Relaxed structures from a DFT study of these cases:
- an O vacancy with 2 N in place of 2 O beside it near the interface of amorphous HfO2 on amorphous InGa3Zn2O8
- an O vacancy near the interface of amorphous HfO2 on amorphous InGa3Zn2O8

They can include metastable forms and reference structures, such as a clean host or a free molecule. Learned potentials proposed many of the starting structures, and made any amorphous part.

A periodic cell (Ga30Hf40In10N2O157Zn20, charge -2), relaxed in HSE06:
259
Lattice="11 0 0 0 11 0 0 0 25.96" pbc="T T T"
O 6.22 8.429 0.028
Ga 0.84 4.844 0.156
O 0.628 1.343 0.403
Ga 1.778 9.364 0.568
O 4.476 5.754 0.749
O 4.275 10.993 0.666
O 0.46 8.095 0.834
O 10.244 5.839 0.921
O 3.409 8.465 0.921
Zn 4.757 1.891 1.004
In 9.742 2.452 1.108
O 7.703 9.981 1.282
O 1.797 5.521 1.638
Zn 7.286 0.864 1.677
O 7.156 5.854 1.697
Zn 7.057 7.977 1.777
In 9.77 9.816 1.816
O 1.022 10.377 1.95
O 6.218 2.617 2.136
Zn 5.697 4.575 2.112
Ga 4.485 9.779 2.095
Ga 1.387 1.297 2.156
O 3.137 2.034 2.186
Ga 0.48 6.772 2.244
O 8.994 7.793 2.332
O 0.566 3.037 2.39
O 9.339 0.865 2.467
Ga 8.862 5.62 2.535
In 3.438 6.775 2.47
O 8.88 3.733 2.551
Zn 2.59 3.854 2.68
O 5.201 8.086 2.862
O 5.752 0.057 2.966
O 1.684 7.854 3.126
O 4.194 4.916 3.356
O 10.563 5.798 3.528
O 3.316 10.173 3.462
Zn 7.551 2.848 3.639
Zn 4.015 1.008 3.727
Ga 1.482 9.659 3.729
Ga 0.127 4.075 3.889
O 10.28 9.65 3.951
O 1.158 0.77 4.079
O 8.149 6.077 4.273
In 10.073 0.792 4.51
O 1.862 4.296 4.53
In 9.035 7.971 4.484
Ga 6.729 10.668 4.452
Ga 5.437 7.895 4.718
O 7.087 8.904 4.651
O 7.999 0.996 4.907
O 3.444 6.912 4.857
O 10.226 2.964 5.034
O 6.535 3.618 5.027
Ga 3.418 5.071 5.143
O 3.643 1.981 5.28
Ga 7.203 5.205 5.548
O 1.6 9.306 5.569
O 5.883 6.454 5.718
O 5.845 0.253 5.94
In 1.872 1.27 6.05
Ga 2.751 8.034 6.124
Zn 5.034 2.938 6.169
O 4.555 8.708 6.3
O 9.745 7.911 6.413
O 10.799 0.327 6.537
Zn 0.027 9.317 6.711
Ga 7.441 1.121 6.757
Ga 10.399 3.42 6.813
O 4.01 4.555 6.8
Ga 4.727 10.386 7.088
O 8.009 5.156 7.207
O 10.583 5.18 7.196
O 3.017 0.019 7.381
O 0.991 2.634 7.355
Zn 5.655 7.215 7.438
O 6.302 2.34 7.521
O 9.052 2.31 7.536
Ga 9.136 6.614 7.581
O 2.016 7.456 7.691
O 8.311 10.752 7.724
O 7.432 7.649 8.149
Ga 9.897 0.654 8.19
Zn 0.913 5.898 8.282
O 5.795 10.382 8.549
In 7.673 3.626 8.721
Ga 4.151 4.71 8.744
O 0.417 9.848 8.651
Ga 7.458 9.402 8.805
O 4.496 6.722 8.881
Ga 2.201 10.4 8.926
Zn 5.464 1.546 9.129
Zn 1.714 2.732 9.073
O 3.729 2.9 9.093
O 10.234 6.929 9.151
O 5.977 4.731 9.304
Ga 2.818 7.417 9.438
O 2.345 5.477 9.586
O 3.433 9.207 9.568
O 1.937 0.833 9.995
O 9.88 0.996 10.011
O 7.11 2.085 10.047
Ga 10.726 8.728 9.999
O 8.949 9.311 10.068
O 9.021 4.194 10.224
In 6.319 6.597 10.198
O 6.416 8.81 10.415
Ga 9.577 5.879 10.607
O 1.324 7.861 10.597
Ga 4.87 9.864 10.649
O 4.794 0.677 10.685
O 1.075 3.192 10.819
Ga 8.261 1.049 11.02
O 8.17 6.875 11.111
Zn 0.446 0.558 11.154
In 3.374 2.05 11.157
Ga 1.865 4.828 11.491
Ga 7.926 8.841 11.625
O 3.563 4.045 11.657
O 10.933 5.374 11.735
O 0.106 9.653 11.827
Zn 6.938 3.398 11.935
O 5.136 6.56 11.863
In 10.176 3.193 12.026
O 7.699 10.687 12.144
O 4.524 9.342 12.355
N 8.33 2.196 12.531
Ga 5.057 4.819 12.499
Ga 1.148 8.087 12.498
O 2.059 6.369 12.805
O 0.149 1.349 12.924
O 2.982 1.057 12.951
Zn 5.662 7.954 13.148
O 7.559 8.249 13.302
O 1.322 3.848 13.366
Zn 10.431 10.466 13.448
O 10.607 7.497 13.475
Zn 3.468 10.226 13.59
O 9.69 4.251 13.862
Hf 0.2 5.58 13.887
Hf 7.522 0.92 14.025
O 2.17 8.629 14.03
Hf 1.75 2.105 14.063
N 4.415 5.206 14.257
Zn 8.944 7.67 14.462
Hf 3.24 6.803 14.616
O 5.814 2.012 14.728
O 8.938 10.704 14.691
O 4.923 7.965 14.958
O 0.407 10.515 15.139
O 1.648 5.694 15.344
O 6.139 10.568 15.306
O 8.626 2.125 15.38
Hf 5.292 3.879 15.366
O 3.311 2.647 15.541
O 3.224 10.666 15.482
O 7.095 4.853 15.742
O 10.052 5.925 15.691
O 0.728 1.938 15.795
Hf 8.99 4.123 15.793
Hf 4.725 0.812 16.119
Hf 10.035 0.784 16.093
O 8.008 7.889 16.114
Hf 1.646 9.344 16.112
Hf 6.182 8.789 16.377
O 2.784 7.594 16.6
O 0.04 8.046 16.786
O 10.966 3.979 17.008
Hf 0.661 6.114 17.056
Hf 1.909 2.913 17.193
O 5.187 4.07 17.34
O 10.011 10.329 17.522
O 6.013 1.21 17.64
O 5.534 7.161 17.61
Hf 9.144 8.421 17.745
O 8.454 4.238 17.782
O 4.913 9.73 17.806
O 3.522 1.744 17.889
O 9.605 1.774 17.893
Hf 6.804 5.515 17.895
O 7.457 9.575 17.949
O 2.179 9.988 17.896
O 2.16 4.77 18.015
Hf 3.71 8.029 18.405
O 1.108 1.729 18.625
O 8.236 6.777 18.706
Hf 5.252 2.73 18.903
Hf 10.096 3.586 18.882
O 10.773 5.696 18.916
O 1.707 7.462 19.033
Hf 6.436 10.873 19.199
Hf 2.692 0.402 19.302
Hf 10.092 0.361 19.255
O 6.218 4.595 19.609
O 3.876 6.343 19.65
O 10.143 8.36 19.564
O 6.927 2.008 19.85
Hf 1.805 5.573 19.912
O 4.639 0.881 19.999
O 3.328 9.359 20.089
O 8.371 10.751 20.107
O 0.798 10.702 20.165
O 0.773 3.851 20.336
O 8.942 4.463 20.339
O 9.92 2.013 20.45
Hf 9.463 6.461 20.449
O 4.15 3.403 20.482
Hf 0.971 8.705 20.5
O 6.143 9.71 20.911
O 2.385 1.499 21.154
Hf 7.53 3.311 21.241
Hf 4.721 5.296 21.23
O 0.405 6.742 21.285
O 8.061 7.659 21.344
Hf 0.598 2.235 21.502
O 2.662 5.589 21.758
Hf 8.096 9.607 21.796
Hf 4.386 9.031 21.868
O 10.251 9.449 21.933
Hf 4.191 1.974 22.04
O 5.269 7.166 22.018
O 6.605 4.917 22.085
O 2.279 8.422 22.141
O 6.192 2.157 22.521
O 9.115 5.738 22.553
O 4.268 10.94 22.554
O 8.658 2.795 22.886
O 4.202 3.952 22.937
Hf 7.215 6.693 22.979
O 0.492 3.42 23.113
Hf 1.621 6.759 23.073
O 0.42 0.91 23.244
O 7.089 8.748 23.447
O 8.656 10.728 23.483
Hf 10.646 10.133 23.73
Hf 9.682 4.29 23.792
O 3.162 1.681 24.031
O 0.334 8.199 23.974
O 4.228 8.903 24.03
Hf 7.088 2.238 24.398
O 3.072 6.348 24.425
O 0.279 5.777 24.491
O 5.757 5.977 24.495
Hf 3.925 10.835 24.577
O 6.085 0.327 24.718
Hf 1.266 2.146 24.676
Hf 4.121 4.49 24.808
O 8.368 6.796 24.793
O 8.027 3.997 24.976
O 1.917 10.306 24.978
Hf 7.481 9.931 25.12
O 5.413 3.023 25.418
Hf 10.169 7.35 25.381
Hf 4.594 7.453 25.384
O 10.657 3.48 25.508
O 2.309 3.805 25.472
O 9.599 9.43 25.492
Zn 7.222 5.518 25.794
O 8.218 1.373 25.884

A periodic cell (Ga30Hf40In10O160Zn20), relaxed in r2SCAN:
260
Lattice="11 0 0 0 11 0 0 0 25.96" pbc="T T T"
Ga 0.953 4.838 0.156
O 0.697 1.37 0.447
Ga 1.894 9.325 0.53
O 4.427 10.927 0.636
O 4.607 5.71 0.751
O 0.65 7.992 0.762
Zn 4.881 1.825 0.94
O 10.343 5.791 0.936
O 3.535 8.425 0.884
In 9.754 2.417 1.036
O 7.753 9.919 1.31
O 1.914 5.545 1.63
Zn 7.351 0.808 1.722
O 7.3 5.823 1.692
Zn 7.201 7.922 1.752
In 9.847 9.809 1.823
O 1.081 10.328 1.904
Zn 5.799 4.544 2.006
O 3.274 1.954 2.124
O 6.284 2.597 2.127
Ga 4.62 9.759 2.085
Ga 1.489 1.291 2.156
Ga 0.545 6.775 2.247
Zn 2.768 3.831 2.338
O 9.178 7.779 2.309
O 9.417 0.848 2.448
In 3.538 6.796 2.4
O 0.869 3.121 2.514
O 8.943 3.63 2.545
Ga 8.998 5.501 2.526
O 5.386 8.086 2.782
O 5.858 0.051 3.009
O 1.738 7.844 3.169
O 4.239 4.785 3.276
O 3.416 10.156 3.434
O 10.669 5.761 3.543
Zn 4.143 1.012 3.709
Zn 7.549 2.852 3.652
Ga 1.56 9.672 3.677
O 1.225 0.735 4.028
Ga 0.424 4.139 4.011
O 10.341 9.658 4.02
O 8.242 6.019 4.25
In 10.119 0.84 4.476
In 9.143 7.91 4.46
Ga 6.812 10.643 4.512
O 3.722 6.971 4.643
Ga 5.579 7.848 4.645
O 7.2 8.876 4.711
O 8.045 1.025 4.93
O 10.401 2.984 5.036
O 1.907 4.696 5.01
Ga 3.742 5.105 5.046
O 6.614 3.592 5.133
O 3.691 2.006 5.245
O 1.716 9.367 5.537
Ga 7.37 5.176 5.595
O 5.962 6.362 5.676
Ga 2.892 8.052 5.895
O 5.872 0.277 5.968
In 1.944 1.174 6.004
Zn 5.031 2.91 6.258
O 4.666 8.72 6.259
O 9.889 7.796 6.391
O 10.835 0.363 6.5
Zn 0.043 9.326 6.523
Ga 7.437 1.177 6.771
Ga 10.511 3.323 6.84
O 3.941 4.588 6.845
Zn 1.809 5.139 6.989
Ga 4.733 10.397 7.093
O 1.215 2.685 7.277
O 10.9 5.043 7.325
O 8.214 5.21 7.265
O 2.23 7.119 7.322
Zn 5.887 7.31 7.319
O 2.998 10.95 7.401
O 9.12 2.333 7.569
O 6.329 2.386 7.604
Ga 9.649 6.411 7.565
O 8.246 10.79 7.75
Ga 9.906 0.588 8.15
O 7.374 7.806 8.361
O 0.29 9.734 8.498
In 7.734 3.631 8.734
O 4.775 6.656 8.725
O 5.642 10.49 8.662
Ga 4.369 4.673 8.892
Ga 2.092 10.251 8.884
Zn 1.943 2.536 9.002
Ga 3.058 7.242 8.993
Ga 7.262 9.543 8.962
O 3.889 2.876 9.084
Zn 5.423 1.572 9.336
O 10.149 7.008 9.276
O 3.257 8.987 9.546
O 6.134 4.702 9.603
O 2.64 5.542 9.598
Ga 10.332 8.776 9.823
O 1.903 0.694 9.953
O 9.999 0.987 9.951
O 7.196 2.03 10.103
In 6.478 6.771 10.191
O 8.718 9.704 10.215
O 8.89 4.286 10.445
O 6.305 8.925 10.642
O 1.337 3.178 10.714
Ga 9.601 5.979 10.821
Ga 4.673 9.834 10.774
O 4.626 0.661 10.863
Ga 8.315 0.808 10.895
Zn 0.433 0.084 11.082
O 0.619 9.052 11.126
Ga 2.014 4.95 11.298
O 8.27 7.113 11.293
In 3.119 1.945 11.437
O 0.133 5.326 11.566
Zn 7.537 3.475 11.708
O 3.577 3.967 11.704
In 10.521 3.111 11.848
O 5.217 6.533 11.835
Ga 7.979 9.024 12.026
O 8.766 2.006 12.291
O 7.296 10.926 12.297
O 4.128 9.215 12.398
Ga 4.828 4.937 12.541
O 0.188 1.119 12.636
O 2.162 6.197 12.826
O 9.663 9.624 12.772
O 6.186 3.767 12.941
Ga 0.209 8.62 12.933
Zn 5.461 7.992 13.113
O 2.734 0.981 13.214
Zn 9.549 0.425 13.348
O 1.077 3.531 13.426
O 10.264 7.136 13.41
O 9.495 4.387 13.482
O 7.268 8.327 13.581
Zn 3.133 10.117 13.676
Hf 0.304 5.419 13.781
Hf 6.771 0.837 14.134
O 1.626 8.639 14.174
Hf 1.268 1.77 14.334
O 4.393 5.215 14.367
Zn 8.623 7.243 14.445
Hf 3.081 6.848 14.583
O 5.062 1.879 14.827
O 8.421 0.023 14.937
O 7.514 2.555 14.994
O 4.759 7.934 14.953
Hf 5.789 3.833 15.057
O 10.28 2.297 15.197
O 0.417 0.012 15.325
O 1.721 5.564 15.309
O 5.823 10.528 15.293
Hf 9.005 3.97 15.435
O 7.249 5.179 15.499
O 10.223 5.621 15.618
O 3.056 10.408 15.584
O 2.505 2.233 15.864
Hf 9.722 0.698 16.227
O 7.939 7.704 16.205
Hf 4.364 0.709 16.33
Hf 6.143 8.731 16.315
Hf 1.341 9.425 16.309
O 2.558 7.621 16.591
O 10.882 7.921 16.716
O 5.464 3.908 17.041
Hf 0.726 6.057 17.001
O 0.212 3.802 17.13
O 8.524 4.203 17.502
O 5.477 7.167 17.514
O 6.002 1.141 17.611
Hf 1.975 2.994 17.605
O 10.302 10.229 17.574
Hf 6.904 5.596 17.653
Hf 9.128 8.378 17.772
O 4.897 9.726 17.76
O 7.524 9.668 17.805
O 9.421 1.669 17.96
O 2.356 4.94 18.033
O 2.202 9.96 18.005
O 3.591 1.753 18.094
Hf 3.66 8.068 18.355
O 1.034 1.52 18.652
O 8.259 6.755 18.692
Hf 5.429 2.796 18.787
Hf 10.004 3.545 18.76
O 10.797 5.672 18.85
O 1.689 7.51 19.062
Hf 6.522 10.904 19.19
Hf 10.223 0.323 19.318
O 6.137 4.761 19.345
Hf 2.78 0.323 19.462
O 10.153 8.343 19.581
O 3.9 6.48 19.686
O 7.05 2.047 19.792
Hf 1.844 5.62 19.915
O 4.777 0.839 20.074
O 0.9 3.776 20.137
O 3.419 9.367 20.107
O 8.449 10.72 20.104
O 8.88 4.443 20.163
O 0.877 10.678 20.336
O 4.289 3.374 20.395
Hf 9.51 6.389 20.398
O 9.923 2.03 20.495
Hf 0.966 8.668 20.572
O 6.232 9.645 20.901
Hf 4.843 5.273 21.073
O 2.459 1.548 21.165
Hf 7.759 3.17 21.3
O 0.446 6.681 21.297
O 8.132 7.59 21.317
Hf 0.658 2.3 21.494
O 2.737 5.506 21.728
Hf 4.48 8.957 21.849
Hf 8.16 9.539 21.793
O 6.721 4.814 21.932
O 10.3 9.385 21.949
Hf 4.338 1.937 21.962
O 5.385 7.088 22.032
O 2.372 8.345 22.135
O 9.194 5.56 22.401
O 6.344 2.067 22.495
O 4.309 10.886 22.518
O 4.337 3.896 22.86
Hf 7.31 6.575 22.907
O 8.798 2.744 22.991
O 0.578 3.451 23.111
Hf 1.732 6.68 23.06
O 0.481 0.904 23.242
O 7.277 8.622 23.482
O 8.72 10.708 23.476
Hf 10.711 10.116 23.725
Hf 9.729 4.348 23.888
O 3.26 1.676 24.036
O 0.418 8.168 23.953
O 4.341 8.858 24.02
Hf 7.204 2.13 24.394
O 3.203 6.276 24.396
O 0.398 5.751 24.496
O 5.886 5.864 24.467
Hf 4.008 10.809 24.537
O 6.154 0.255 24.659
Hf 1.357 2.117 24.667
Hf 4.235 4.403 24.719
O 8.605 6.445 24.665
O 1.991 10.314 24.965
O 8.145 3.838 25.125
Hf 7.562 9.893 25.128
Hf 4.733 7.387 25.336
O 5.525 2.953 25.381
Hf 10.275 7.327 25.37
O 10.777 3.463 25.523
O 2.429 3.771 25.517
O 9.669 9.365 25.497
Zn 7.311 5.429 25.793
O 8.285 1.199 25.885
O 6.407 8.292 25.927
